Relaxed crystal structures

ScAl(BO3)2 (R-3), relaxed in r2SCAN+rVV10:
{"group": "R-3", "cell": {"a": 4.593, "c": 14.534}, "sites": [["Sc", "3a", 0, 0, 0], ["Al", "3b", 0, 0, 0.5], ["B", "6c", 0, 0, 0.2425], ["O", "18f", 0.0227, 0.3102, 0.2443]]}
